Relaxed surfaces of CsTa25Te6Se4 (P4)

Miller indices refer to the conventional cell with roughly a = 7.6 Å, c = 14.6 Å. A slab's termination, or an adsorbate's site, needn't be the most stable one. Unless it was free, the lattice is the bulk crystal's, which may come from another functional.

A (001) slab (1 Cs, 4 Se, 25 Ta and 6 Te atoms), relaxed in r2SCAN+rVV10 with the first 15 atoms held:
36
Lattice="7.6001 0 0 0 7.6001 0 0 0 28.7128" pbc="T T F"
Ta 4.56 1.526 12.938
Ta 1.526 3.041 12.938
Ta 6.074 4.56 12.938
Ta 3.041 6.074 12.938
Ta 0 0 12.954
Ta 2.283 0.761 14.536
Ta 6.84 2.283 14.536
Ta 3.8 3.8 14.531
Ta 0.761 5.318 14.536
Ta 5.318 6.84 14.536
Ta 0 0 16.055
Ta 4.56 1.526 16.06
Ta 1.526 3.04 16.06
Ta 6.074 4.56 16.06
Ta 3.04 6.074 16.06
Te 3.8 3.8 8.226
Se 2.27 0.745 8.564
Se 6.855 2.27 8.564
Se 0.745 5.33 8.564
Se 5.33 6.855 8.564
Ta 0 0 9.79
Ta 4.566 1.506 9.783
Ta 1.506 3.034 9.783
Ta 6.094 4.566 9.783
Ta 3.034 6.094 9.783
Ta 3.8 3.8 11.329
Ta 2.28 0.763 11.385
Ta 6.837 2.28 11.385
Ta 0.763 5.32 11.385
Ta 5.32 6.837 11.385
Te 2.294 0.764 17.645
Te 6.836 2.294 17.645
Te 0.764 5.306 17.645
Te 5.306 6.836 17.645
Te 3.8 3.8 17.665
Cs 0 0 20.419

A (310) slab (5 Cs, 20 Se, 125 Ta and 30 Te atoms), relaxed in r2SCAN+rVV10:
180
Lattice="14.6825 0 0 0 24.0337 0 0 0 26.0301" pbc="T T F"
Te 4.096 4.807 7.396
Te 4.11 9.612 7.366
Te 4.151 14.434 7.422
Te 4.145 19.224 7.426
Te 4.105 24.031 7.397
Te 10.473 4.805 7.674
Se 10.722 9.647 7.828
Cs 7.563 16.925 7.794
Se 10.684 19.21 7.84
Se 10.703 24.009 7.843
Se 10.66 14.45 7.861
Ta 2.965 2.401 8.331
Ta 2.974 7.207 8.344
Ta 1.479 4.809 8.444
Ta 2.994 12.021 8.362
Ta 2.987 16.828 8.376
Ta 2.989 21.635 8.355
Ta 11.65 21.618 8.441
Ta 1.49 24.026 8.449
Ta 0.009 2.398 8.55
Ta 11.699 2.354 8.457
Ta 13.197 4.806 8.465
Ta 11.718 7.246 8.472
Ta 1.506 9.622 8.454
Ta 13.263 9.643 8.459
Ta 11.693 12.049 8.453
Ta 1.512 14.422 8.455
Ta 13.239 14.425 8.476
Ta 11.709 16.832 8.472
Ta 1.507 19.229 8.459
Ta 13.236 19.236 8.472
Ta 13.242 24.002 8.458
Ta 0.017 7.215 8.557
Ta 0.028 12.031 8.561
Ta 0.026 16.827 8.576
Ta 0.011 21.619 8.561
Cs 7.501 9.574 9.256
Te 4.84 2.395 10.431
Ta 3.276 4.802 10.54
Te 4.845 7.197 10.464
Te 4.881 12.033 10.47
Ta 3.298 14.426 10.546
Te 4.886 16.825 10.493
Te 4.879 21.63 10.458
Ta 3.283 24.021 10.546
Se 10.197 2.398 10.606
Ta 11.413 4.81 10.608
Se 10.169 7.222 10.612
Ta 3.273 9.625 10.564
Ta 11.448 9.619 10.641
Se 10.16 11.992 10.582
Ta 11.382 14.425 10.603
Se 10.149 16.843 10.599
Ta 3.306 19.227 10.555
Ta 11.391 19.227 10.62
Te 9.773 21.632 10.566
Ta 11.411 24.023 10.63
Ta 1.688 2.401 10.726
Ta 1.685 7.211 10.734
Ta 1.693 12.024 10.745
Ta 1.687 21.626 10.736
Ta 13.079 2.4 10.75
Ta 0.026 4.808 10.793
Ta 13.072 7.213 10.765
Ta 0.041 9.62 10.807
Ta 13.062 12.024 10.758
Ta 0.025 14.418 10.815
Ta 1.691 16.824 10.752
Ta 13.058 16.822 10.769
Ta 0.028 19.227 10.808
Ta 13.028 21.626 10.751
Ta 0.033 24.03 10.81
Se 10.198 0.001 13.031
Ta 0.046 2.403 13.015
Ta 3.326 2.403 13.015
Cs 7.549 2.403 13.015
Ta 11.419 2.403 13.015
Ta 1.742 4.811 13.011
Te 4.818 4.829 13.014
Se 10.198 4.806 12.999
Ta 13.028 4.815 13.012
Ta 0.039 7.209 13.014
Ta 3.351 7.229 13.02
Ta 11.329 7.219 13.026
Ta 1.751 9.616 13.018
Te 4.881 9.611 13.008
Se 10.162 9.618 13.004
Ta 13.016 9.611 13.02
Ta 0.032 12.025 13.015
Ta 3.364 12.016 13.014
Ta 11.333 12.005 13.009
Ta 1.748 14.42 13.015
Te 4.862 14.42 13.015
Te 9.81 14.42 13.015
Ta 12.964 14.42 13.015
Ta 0.032 16.815 13.015
Ta 3.364 16.825 13.017
Ta 11.333 16.836 13.021
Ta 1.751 19.224 13.012
Te 4.881 19.23 13.022
Se 10.162 19.222 13.026
Ta 13.016 19.229 13.01
Ta 0.039 21.631 13.016
Ta 3.351 21.612 13.01
Ta 11.329 21.621 13.004
Ta 1.742 24.03 13.019
Te 4.818 24.012 13.016
Ta 13.028 24.025 13.018
Ta 0.026 -0.002 15.237
Ta 0.033 4.81 15.22
Ta 0.028 9.614 15.222
Ta 0.025 14.423 15.216
Ta 0.041 19.221 15.223
Ta 1.688 2.406 15.304
Ta 13.079 2.407 15.28
Ta 1.687 7.214 15.294
Ta 13.028 7.214 15.279
Ta 1.691 12.017 15.278
Ta 13.058 12.019 15.261
Ta 1.693 16.817 15.285
Ta 13.062 16.816 15.272
Ta 1.685 21.629 15.296
Ta 13.072 21.627 15.266
Se 10.197 2.409 15.424
Ta 11.411 4.818 15.4
Ta 11.391 9.614 15.41
Se 10.149 11.998 15.431
Ta 11.382 14.415 15.427
Se 10.16 16.848 15.448
Ta 11.448 19.222 15.389
Se 10.169 21.619 15.419
Ta 11.413 24.03 15.422
Ta 3.276 0.005 15.491
Ta 3.283 4.819 15.484
Te 9.773 7.208 15.464
Ta 3.306 9.614 15.475
Te 4.886 12.015 15.537
Ta 3.298 14.414 15.484
Ta 3.273 19.216 15.466
Te 4.84 2.411 15.599
Te 4.879 7.21 15.573
Te 4.881 16.807 15.56
Te 4.845 21.643 15.566
Cs 7.501 19.267 16.774
Ta 0.009 2.409 17.48
Ta 0.011 7.221 17.469
Ta 0.026 12.013 17.454
Ta 0.028 16.81 17.469
Ta 0.017 21.625 17.473
Ta 1.479 -0.002 17.586
Ta 13.197 0.001 17.565
Ta 11.699 2.452 17.573
Ta 1.49 4.815 17.581
Ta 13.242 4.839 17.572
Ta 11.65 7.223 17.589
Ta 1.507 9.612 17.572
Ta 13.236 9.605 17.558
Ta 11.709 12.008 17.558
Ta 1.512 14.419 17.575
Ta 13.239 14.415 17.554
Ta 11.693 16.792 17.577
Ta 1.506 19.219 17.576
Ta 13.263 19.198 17.571
Ta 11.718 21.595 17.558
Ta 2.965 2.406 17.7
Ta 2.989 7.205 17.675
Ta 2.987 12.013 17.654
Ta 2.994 16.82 17.668
Ta 2.974 21.633 17.686
Se 10.703 4.832 18.187
Se 10.684 9.631 18.19
Cs 7.563 11.915 18.236
Se 10.66 14.391 18.169
Se 10.722 19.193 18.202
Te 10.473 0.002 18.356
Te 4.096 -0.001 18.634
Te 4.105 4.81 18.633
Te 4.145 9.616 18.605
Te 4.151 14.407 18.608
Te 4.11 19.228 18.664

A (001) slab (2 Cs, 8 Se, 50 Ta and 12 Te atoms), relaxed in r2SCAN+rVV10 with the first 40 atoms held:
72
Lattice="7.6001 0 0 0 15.2003 0 0 0 31.0625" pbc="T T F"
Ta 2.286 0.764 13.736
Ta 6.836 2.286 13.736
Ta 3.8 3.8 13.675
Ta 0.764 5.314 13.736
Ta 5.314 6.836 13.736
Ta 2.286 8.364 13.736
Ta 6.836 9.886 13.736
Ta 3.8 11.4 13.675
Ta 0.764 12.914 13.736
Ta 5.314 14.436 13.736
Ta 0 0 15.303
Ta 4.56 1.526 15.287
Ta 1.526 3.041 15.287
Ta 6.074 4.56 15.287
Ta 3.041 6.074 15.287
Ta 0 7.6 15.303
Ta 4.56 9.126 15.287
Ta 1.526 10.641 15.287
Ta 6.074 12.16 15.287
Ta 3.041 13.674 15.287
Ta 2.283 0.761 16.886
Ta 6.84 2.283 16.886
Ta 3.8 3.8 16.881
Ta 0.761 5.318 16.886
Ta 5.318 6.84 16.886
Ta 2.283 8.361 16.886
Ta 6.84 9.883 16.886
Ta 3.8 11.4 16.881
Ta 0.761 12.918 16.886
Ta 5.318 14.44 16.886
Ta 0 0 18.404
Ta 4.56 1.526 18.41
Ta 1.526 3.04 18.41
Ta 6.074 4.56 18.41
Ta 3.04 6.074 18.41
Ta 0 7.6 18.404
Ta 4.56 9.126 18.41
Ta 1.526 10.64 18.41
Ta 6.074 12.16 18.41
Ta 3.04 13.674 18.41
Cs 0 0 8.326
Te 3.8 3.803 10.558
Te 3.8 11.397 10.558
Se 2.275 0.743 10.912
Se 6.86 2.282 10.911
Se 0.743 5.337 10.911
Se 5.33 6.86 10.91
Se 2.27 8.34 10.91
Se 6.857 9.864 10.911
Se 0.74 12.919 10.911
Se 5.326 14.457 10.912
Ta 4.571 1.516 12.142
Ta 1.511 3.04 12.144
Ta 6.089 4.577 12.13
Ta 3.034 6.093 12.134
Ta 0 7.6 12.144
Ta 4.566 9.107 12.134
Ta 1.511 10.623 12.13
Ta 6.089 12.16 12.144
Ta 3.029 13.684 12.142
Ta 0 0 12.206
Te 2.282 0.755 19.997
Te 6.843 2.277 20
Te 3.804 3.794 20.013
Te 0.762 5.302 19.999
Te 5.307 6.837 20.001
Te 2.293 8.363 20.001
Te 6.838 9.898 19.999
Te 3.796 11.406 20.013
Te 0.757 12.924 20
Te 5.319 14.445 19.997
Cs 0 7.6 22.818

A (211) slab (4 Cs, 16 Se, 100 Ta and 24 Te atoms), relaxed in r2SCAN+rVV10 with the first 65 atoms held:
144
Lattice="16.5329 0 0 6.9875 15.4914 0 0 0 30.9922" pbc="T T F"
Te 14.069 14.162 12.726
Ta 9.543 0.178 12.76
Ta 12.018 1.665 12.777
Ta 14.442 3.178 12.797
Ta 16.909 4.675 12.833
Ta 19.306 6.206 12.844
Te 5.241 7.72 12.868
Ta 14.432 11.38 13.408
Ta 16.853 12.906 13.433
Ta 14.814 0.402 13.492
Ta 17.215 1.927 13.502
Te 3.131 3.418 13.536
Se 12.312 9.753 13.461
Ta 19.33 14.392 13.467
Cs 6.741 4.417 13.851
Se 10.205 5.453 14.117
Ta 12.341 7.119 14.071
Ta 14.809 8.607 14.116
Ta 17.24 10.128 14.125
Ta 19.7 11.622 14.156
Ta 22.103 13.142 14.172
Te 8.031 14.644 14.18
Se 8.111 1.2 14.813
Ta 10.288 2.817 14.752
Ta 12.718 4.339 14.772
Ta 15.141 5.851 14.795
Ta 17.608 7.346 14.821
Ta 20.013 8.877 14.829
Te 5.955 10.364 14.863
Ta 10.616 0.051 15.432
Ta 15.127 14.049 15.409
Ta 13.059 1.567 15.456
Ta 15.513 3.073 15.481
Ta 17.914 4.6 15.499
Te 3.835 6.104 15.536
Se 12.992 12.392 15.469
Te 10.575 8.28 16.037
Ta 13.037 9.788 16.071
Ta 15.512 11.275 16.088
Ta 17.936 12.788 16.109
Ta 20.402 14.285 16.144
Ta 15.813 0.325 16.155
Te 1.748 1.839 16.18
Ta 10.938 5.499 16.72
Ta 13.36 7.024 16.744
Se 8.818 3.871 16.773
Ta 15.837 8.511 16.779
Ta 18.308 10.012 16.803
Ta 20.708 11.537 16.813
Te 6.625 13.028 16.848
Cs 10.235 14.027 17.163
Ta 8.848 1.237 17.382
Ta 11.316 2.725 17.427
Ta 13.746 4.246 17.437
Se 13.699 15.063 17.429
Ta 16.207 5.74 17.467
Ta 18.609 7.26 17.483
Te 4.538 8.763 17.492
Ta 14.114 1.464 18.133
Ta 16.519 2.995 18.14
Se 11.605 10.81 18.124
Ta 13.781 12.427 18.063
Ta 16.211 13.949 18.083
Ta 18.634 15.461 18.106
Te 2.461 4.483 18.175
Se 15.508 12.559 8.011
Se 13.31 8.465 8.594
Te 11.095 4.235 8.971
Ta 15.194 10.223 9.028
Ta 17.703 11.937 9.136
Te 6.104 9.445 9.382
Ta 15.591 7.531 9.605
Ta 13.144 6.06 9.664
Ta 17.915 9.132 9.701
Ta 20.269 10.806 9.784
Cs 10.007 10.081 10.012
Se 9.117 0.06 10.068
Te 4.198 5.113 10.095
Ta 13.464 3.281 10.214
Ta 11.085 1.749 10.307
Ta 15.82 4.836 10.326
Ta 18.191 6.367 10.294
Ta 3.988 7.898 10.304
Te 2.091 0.833 10.612
Ta 15.773 13.026 10.699
Se 13.612 11.309 10.823
Ta 18.374 14.317 10.764
Ta 13.753 0.553 10.932
Ta 16.122 2.105 10.9
Ta 1.977 3.617 10.928
Ta 13.713 8.692 11.432
Se 11.533 7.086 11.495
Ta 16.163 10.249 11.514
Ta 21.026 13.223 11.51
Ta 6.857 14.906 11.579
Ta 18.589 11.722 11.69
Te 7.189 12.148 11.785
Ta 11.625 4.437 12.039
Ta 4.981 10.467 12.115
Se 9.495 2.812 12.156
Ta 14.083 5.944 12.172
Ta 16.527 7.465 12.244
Ta 19.004 8.978 12.233
Ta 11.546 8.219 18.719
Ta 14.109 9.656 18.693
Ta 16.578 11.146 18.695
Se 9.507 6.503 18.8
Ta 19.013 12.677 18.785
Ta 21.371 14.219 18.878
Te 0.241 0.209 19.001
Ta 12.078 5.404 19.262
Ta 14.478 6.905 19.308
Ta 9.741 3.878 19.359
Ta 16.939 8.381 19.432
Ta 19.326 9.931 19.549
Te 5.226 11.484 19.644
Te 7.41 2.333 19.913
Ta 14.573 14.967 19.921
Ta 9.961 1.066 20.008
Ta 14.82 4.177 19.988
Ta 12.33 2.665 20.094
Ta 17.289 5.659 20.235
Te 19.688 7.178 20.301
Se 12.535 13.349 20.493
Ta 12.506 10.692 20.573
Ta 17.251 13.81 20.62
Ta 14.926 12.238 20.679
Ta 19.565 15.387 20.708
Ta 14.933 1.515 20.799
Cs 6.86 8.218 20.787
Te 17.448 2.933 20.979
Se 10.424 9.069 21.121
Ta 10.632 6.324 21.177
Ta 15.179 9.503 21.249
Ta 12.81 7.932 21.281
Ta 17.533 11.066 21.311
Ta 19.873 12.655 21.378
Ta 13.046 5.166 21.79
Ta 15.397 6.76 21.952
Ta 17.781 8.328 22.03
Te 21.788 14.559 22.208
Ta 15.473 4.11 22.538
Te 19.774 10.187 22.788
Te 17.604 5.832 23.4

A (210) slab (4 Cs, 16 Se, 100 Ta and 24 Te atoms), relaxed in r2SCAN+rVV10 with the first 50 atoms held:
144
Lattice="14.6825 0 0 0 16.9944 0 0 0 29.6586" pbc="T T F"
Ta 1.605 1.017 12.616
Te 4.714 1.004 12.619
Se 10.312 1.03 12.633
Ta 13.137 1.013 12.615
Ta 0.006 15.633 12.95
Ta 3.128 15.632 12.95
Ta 11.531 15.628 12.963
Se 10.312 13.239 13.306
Ta 1.605 13.255 13.293
Te 4.714 13.253 13.28
Ta 13.137 13.257 13.288
Ta 0.006 10.871 13.638
Ta 3.128 10.871 13.638
Ta 11.531 10.884 13.643
Ta 1.6 8.497 13.975
Te 4.738 8.497 13.975
Te 9.941 8.497 13.975
Ta 13.076 8.497 13.975
Ta 0.006 6.124 14.313
Ta 3.128 6.123 14.312
Ta 11.531 6.111 14.308
Se 10.312 3.756 14.645
Ta 1.605 3.739 14.658
Te 4.714 3.742 14.671
Ta 13.137 3.738 14.662
Ta 0.006 1.362 15.001
Ta 3.128 1.362 15
Ta 11.531 1.367 14.988
Ta 1.605 15.977 15.334
Te 4.714 15.99 15.332
Se 10.312 15.964 15.318
Ta 13.137 15.982 15.336
Ta 0.022 13.596 15.675
Ta 3.123 13.596 15.675
Cs 7.591 13.596 15.675
Ta 11.584 13.596 15.675
Ta 1.605 11.214 16.015
Te 4.714 11.201 16.018
Se 10.312 11.227 16.032
Ta 13.137 11.209 16.014
Ta 0.006 8.835 16.349
Ta 3.128 8.834 16.349
Ta 11.531 8.83 16.362
Se 10.312 6.441 16.705
Ta 1.605 6.457 16.692
Te 4.714 6.455 16.679
Ta 13.137 6.459 16.687
Ta 0.006 4.073 17.037
Ta 3.128 4.073 17.037
Ta 11.531 4.086 17.042
Te 4.136 12.597 7.776
Se 10.639 12.512 8.224
Te 4.16 7.743 8.385
Ta 11.891 14.933 8.45
Ta 2.725 15.064 8.371
Cs 7.533 10.272 8.535
Ta 14.647 15.058 8.491
Ta 13.234 12.617 8.688
Ta 1.475 12.656 8.667
Se 10.628 7.788 8.867
Ta 2.964 10.253 8.946
Te 4.186 2.931 9.136
Ta 0.011 10.226 9.08
Ta 11.693 10.214 9.078
Ta 13.239 7.829 9.338
Ta 1.506 7.849 9.35
Se 10.674 3.016 9.576
Ta 2.992 5.47 9.629
Ta 0.021 5.485 9.741
Ta 11.682 5.498 9.736
Ta 1.491 3.091 9.986
Ta 13.276 3.102 9.983
Ta 0.017 0.648 10.242
Ta 2.945 0.632 10.237
Ta 11.757 0.66 10.306
Te 4.639 15.306 10.375
Te 10.013 15.318 10.512
Ta 1.552 15.255 10.695
Ta 13.114 15.259 10.713
Ta 3.211 12.889 10.817
Ta 11.437 12.872 10.904
Ta 0.01 12.901 11.033
Te 4.749 10.508 11.131
Cs 7.518 3.176 11.27
Ta 1.622 10.54 11.3
Se 10.227 10.521 11.258
Ta 13.096 10.528 11.325
Ta 3.168 8.153 11.523
Ta 11.469 8.142 11.571
Ta 0.014 8.17 11.698
Te 4.746 5.771 11.808
Se 10.255 5.738 11.931
Ta 1.62 5.785 11.973
Ta 13.112 5.784 11.988
Ta 3.152 3.386 12.203
Ta 11.563 3.385 12.275
Ta 0.031 3.404 12.354
Ta 13.075 1.7 17.343
Ta 1.595 1.688 17.354
Te 9.933 1.688 17.37
Te 4.709 1.674 17.482
Ta 0.015 16.297 17.617
Ta 11.49 16.307 17.722
Ta 3.155 16.312 17.788
Ta 1.62 13.929 18.014
Se 10.241 13.943 18.037
Ta 13.109 13.936 17.984
Te 4.738 13.965 18.244
Ta 0.002 11.553 18.285
Ta 11.475 11.582 18.426
Ta 3.165 11.578 18.478
Ta 1.611 9.168 18.684
Se 10.226 9.199 18.699
Ta 13.093 9.166 18.654
Ta 0.023 6.828 18.869
Te 4.713 9.231 18.883
Ta 11.494 6.778 19.091
Ta 3.195 6.783 19.162
Ta 1.526 4.456 19.391
Ta 13.247 4.535 19.466
Ta 0.006 2.008 19.599
Ta 11.694 1.984 19.59
Se 10.571 4.36 19.572
Ta 2.945 1.942 19.679
Te 4.387 4.331 19.809
Ta 1.48 16.598 19.97
Ta 13.245 16.634 19.982
Cs 7.483 6.714 20.123
Ta 14.67 14.235 20.222
Ta 11.651 14.3 20.227
Ta 2.965 14.257 20.399
Se 10.661 16.72 20.447
Ta 1.441 11.874 20.633
Ta 13.168 11.9 20.627
Ta 14.647 9.469 20.894
Ta 11.669 9.57 20.878
Ta 2.899 9.533 21.026
Ta 13.242 7.002 21.149
Te 4.07 16.76 21.052
Ta 1.435 6.967 21.159
Te 10.406 12.024 21.324
Te 4.084 11.995 21.618
Se 10.76 7.298 21.706
Te 3.983 7.239 22.154

A (211) slab (4 Cs, 16 Se, 100 Ta and 24 Te atoms), relaxed in r2SCAN+rVV10 with the first 65 atoms held:
144
Lattice="16.5329 0 0 6.9875 15.4914 0 0 0 31.0638" pbc="T T F"
Ta 14.432 11.38 12.812
Ta 16.853 12.906 12.836
Ta 14.814 0.402 12.895
Ta 17.215 1.927 12.905
Te 3.131 3.418 12.94
Se 12.312 9.753 12.865
Ta 19.33 14.392 12.871
Cs 6.741 4.417 13.255
Se 10.205 5.453 13.521
Ta 12.341 7.119 13.474
Ta 14.809 8.607 13.519
Ta 17.24 10.128 13.529
Ta 19.7 11.622 13.559
Ta 22.103 13.142 13.575
Te 8.031 14.644 13.584
Se 8.111 1.2 14.216
Ta 10.288 2.817 14.155
Ta 12.718 4.339 14.175
Ta 15.141 5.851 14.199
Ta 17.608 7.346 14.225
Ta 20.013 8.877 14.232
Te 5.955 10.364 14.267
Ta 10.616 0.051 14.836
Ta 15.127 14.049 14.813
Ta 13.059 1.567 14.859
Ta 15.513 3.073 14.884
Ta 17.914 4.6 14.902
Te 3.835 6.104 14.939
Se 12.992 12.392 14.872
Te 10.575 8.28 15.44
Ta 13.037 9.788 15.475
Ta 15.512 11.275 15.492
Ta 17.936 12.788 15.512
Ta 20.402 14.285 15.548
Ta 15.813 0.325 15.558
Te 1.748 1.839 15.583
Ta 10.938 5.499 16.123
Ta 13.36 7.024 16.147
Se 8.818 3.871 16.176
Ta 15.837 8.511 16.182
Ta 18.308 10.012 16.207
Ta 20.708 11.537 16.216
Te 6.625 13.028 16.251
Cs 10.235 14.027 16.566
Ta 8.848 1.237 16.785
Ta 11.316 2.725 16.83
Ta 13.746 4.246 16.84
Se 13.699 15.063 16.832
Ta 16.207 5.74 16.87
Ta 18.609 7.26 16.887
Te 4.538 8.763 16.895
Ta 14.114 1.464 17.536
Ta 16.519 2.995 17.544
Se 11.605 10.81 17.527
Ta 13.781 12.427 17.467
Ta 16.211 13.949 17.487
Ta 18.634 15.461 17.51
Te 2.461 4.483 17.578
Ta 11.634 8.168 18.124
Ta 14.11 9.661 18.147
Se 9.498 6.51 18.183
Ta 16.552 11.177 18.17
Ta 19.007 12.683 18.195
Ta 21.407 14.211 18.214
Te 0.341 0.222 18.25
Se 13.321 8.554 8.067
Te 11.118 4.241 8.384
Ta 15.419 10.235 8.534
Ta 15.605 7.592 9.038
Ta 13.172 6.069 9.074
Ta 17.914 9.207 9.166
Se 16.178 15.375 9.303
Te 4.212 5.219 9.526
Cs 10.203 10.314 9.605
Ta 11.056 1.738 9.713
Ta 13.457 3.282 9.667
Ta 15.819 4.842 9.75
Ta 18.21 6.424 9.685
Ta 3.839 8.086 9.684
Te 2.094 0.859 10.094
Se 13.727 11.316 10.214
Ta 15.966 12.874 10.234
Ta 16.108 2.099 10.345
Ta 1.958 3.662 10.346
Ta 18.42 14.446 10.277
Ta 13.743 0.563 10.37
Ta 13.691 8.719 10.83
Te 6.985 12.02 10.755
Se 11.536 7.088 10.891
Ta 18.632 11.705 10.887
Ta 16.193 10.194 11.003
Ta 21.014 13.313 10.962
Ta 6.868 14.85 10.988
Se 9.481 2.806 11.542
Ta 11.63 4.444 11.467
Ta 21.236 10.527 11.55
Ta 14.081 5.955 11.583
Ta 16.526 7.456 11.659
Ta 18.938 8.954 11.685
Ta 9.553 0.181 12.14
Te 5.227 7.755 12.077
Te 14.129 14.181 12.063
Ta 12.007 1.673 12.218
Ta 2.865 6.153 12.191
Ta 14.44 3.2 12.288
Ta 16.915 4.689 12.284
Ta 12.013 5.379 18.738
Ta 14.479 6.885 18.729
Ta 9.48 3.912 18.814
Ta 16.932 8.391 18.837
Ta 19.317 9.932 18.961
Te 5.209 11.436 18.971
Te 7.272 2.216 19.099
Ta 12.396 2.625 19.303
Ta 14.598 14.927 19.327
Ta 9.988 1.174 19.505
Ta 14.835 4.103 19.487
Ta 17.251 5.662 19.613
Te 19.677 7.169 19.7
Se 12.531 13.367 19.891
Ta 12.479 10.731 19.989
Ta 17.268 13.809 20.045
Ta 14.912 12.233 20.132
Ta 19.655 15.43 20.153
Ta 15.159 1.352 20.309
Te 17.573 2.937 20.37
Cs 6.752 8.215 20.534
Ta 10.512 6.522 20.607
Se 10.467 9.147 20.615
Ta 12.858 8.006 20.729
Ta 15.187 9.51 20.677
Ta 17.529 11.065 20.749
Ta 19.857 12.602 20.746
Ta 10.699 3.585 21.201
Te 22.061 14.217 21.22
Se 8.561 4.969 21.26
Ta 13.075 5.228 21.281
Ta 15.432 6.795 21.355
Ta 17.801 8.339 21.442
Ta 13.253 2.424 21.853
Ta 15.679 4.123 22.072
Te 19.78 10.198 22.227
Te 17.637 5.943 22.892
Te 15.376 1.752 23.436

A (100) slab (2 Cs, 8 Se, 50 Ta and 12 Te atoms), relaxed in r2SCAN+rVV10 with the first 29 atoms held:
72
Lattice="7.6001 0 0 0 14.6825 0 0 0 30.8454" pbc="T T F"
Ta 0.761 1.605 12.768
Te 0.764 4.714 12.781
Se 0.74 10.312 12.764
Ta 0.764 13.137 12.771
Ta 6.074 0.006 13.526
Ta 6.074 3.128 13.525
Ta 6.083 11.531 13.516
Ta 3.8 1.6 14.286
Te 3.8 4.738 14.286
Te 3.8 9.941 14.286
Ta 3.8 13.076 14.286
Ta 1.526 0.006 15.045
Ta 1.526 3.128 15.046
Ta 1.517 11.531 15.055
Ta 6.84 1.605 15.803
Te 6.836 4.714 15.79
Se 6.86 10.312 15.807
Ta 6.836 13.137 15.8
Ta 4.56 0.006 16.56
Ta 4.56 3.128 16.559
Ta 4.57 11.531 16.569
Ta 2.283 1.605 17.325
Te 2.295 4.714 17.321
Se 2.278 10.312 17.345
Ta 2.286 13.137 17.322
Ta 0 0.022 18.086
Ta 0 3.123 18.086
Cs 0 7.591 18.086
Ta 0 11.584 18.086
Te 6.614 3.986 7.469
Se 6.614 10.803 7.958
Ta 7.086 1.448 8.439
Ta 7.037 13.273 8.466
Ta 4.643 0.002 9.131
Ta 4.635 2.899 9.059
Ta 4.556 11.758 9.192
Te 2.284 4.39 9.271
Cs 7.447 7.489 9.428
Se 2.294 10.53 9.588
Ta 2.155 13.258 9.748
Ta 2.255 1.516 9.764
Ta 0.016 3.184 10.39
Ta 0.014 11.514 10.471
Ta 0.007 0.033 10.687
Te 5.299 4.697 11.171
Ta 5.332 1.608 11.286
Se 5.325 10.28 11.271
Ta 5.319 13.118 11.304
Ta 3.008 3.186 11.944
Ta 3.021 11.473 12.025
Ta 3.025 0.01 12.067
Ta 5.312 1.615 18.891
Se 5.302 10.292 18.888
Ta 5.31 13.119 18.851
Te 5.308 4.668 19.044
Ta 3.043 0.001 19.522
Ta 3.053 11.482 19.631
Ta 3.063 3.148 19.691
Ta 0.772 13.167 20.226
Ta 0.777 1.564 20.26
Se 0.752 10.347 20.372
Te 0.79 4.614 20.581
Ta 6.142 11.739 21.064
Ta 6.084 14.666 21.146
Ta 6.135 2.893 21.211
Ta 3.701 1.415 21.845
Ta 3.688 13.2 21.805
Te 3.917 10.418 22.333
Ta 1.403 11.878 22.4
Ta 1.298 14.653 22.401
Ta 1.44 2.73 22.522
Te 3.982 4.071 22.668
